Relaxed crystal structures

As2S3 (Ia-3), relaxed in r2SCAN+rVV10:
{"group": "Ia-3", "cell": {"a": 9.901}, "sites": [["As", "16c", 0.1042, 0.1042, 0.1042], ["S", "24d", 0.2492, 0, 0.25]]}

AsS3 (R32), relaxed in r2SCAN+rVV10:
{"group": "R32", "cell": {"a": 7.731, "c": 14.408}, "sites": [["As", "6c", 0, 0, 0.291], ["S", "18f", 0.3899, 0.1257, -0.0408]]}

AsS3 (P1), relaxed in r2SCAN+rVV10:
{"group": "P1", "cell": {"a": 7.923, "b": 6.48, "c": 4.555, "alpha": 101.03, "beta": 91.35, "gamma": 114.15}, "sites": [["As", "1a", 0.667, 0.333, 0.139], ["As", "1a", 0.3019, 0.6156, -0.1083], ["S", "1a", 0.4131, 0.135, -0.2161], ["S", "1a", 0.863, 0.2244, -0.1433], ["S", "1a", 0.7414, 0.6787, 0.0049], ["S", "1a", 0.0996, 0.3839, 0.1649], ["S", "1a", 0.2205, 0.9184, 0.0077], ["S", "1a", 0.5563, 0.7677, 0.2459]]}

AsS2 (C2221), relaxed in r2SCAN+rVV10:
{"group": "C222_1", "cell": {"a": 10.838, "b": 6.012, "c": 9.779}, "sites": [["As", "4a", 0.1782, 0, 0], ["As", "4b", 0, -0.035, 0.25], ["S", "8c", 0.0338, -0.256, 0.0732], ["S", "8c", 0.1634, 0.1649, 0.245]]}

AsS7 (P1), relaxed in r2SCAN+rVV10:
{"group": "P1", "cell": {"a": 6.697, "b": 8.078, "c": 9.285, "alpha": 88.58, "beta": 108.29, "gamma": 116.12}, "sites": [["As", "1a", 0.667, 0.333, 0.066], ["As", "1a", 0.281, 0.658, -0.0773], ["S", "1a", 0.3187, 0.0864, -0.0701], ["S", "1a", 0.9006, 0.2388, -0.0061], ["S", "1a", 0.6527, 0.5182, -0.1223], ["S", "1a", 0.2245, 0.4584, 0.1031], ["S", "1a", 0.309, 0.8871, 0.0755], ["S", "1a", 0.6759, 0.7448, -0.0102], ["S", "1a", 0.9566, 0.2688, 0.6554], ["S", "1a", 0.3296, 0.2906, 0.4806], ["S", "1a", 0.0765, 0.3712, 0.478], ["S", "1a", 0.1707, 0.0661, 0.3148], ["S", "1a", -0.2432, -0.1979, 0.6158], ["S", "1a", -0.2403, -0.291, 0.4119], ["S", "1a", 0.1026, -0.1727, 0.4174], ["S", "1a", 0.6634, 0.0144, 0.5793]]}

As2S7 (Imm2), relaxed in r2SCAN+rVV10:
{"group": "Imm2", "cell": {"a": 8.435, "b": 12.784, "c": 4.309}, "sites": [["As", "4c", 0.2135, 0, 0], ["S", "2a", 0, 0, 0.3195], ["S", "4d", 0, 0.3064, 0.5436], ["S", "8e", 0.1974, 0.3584, 0.7753]]}
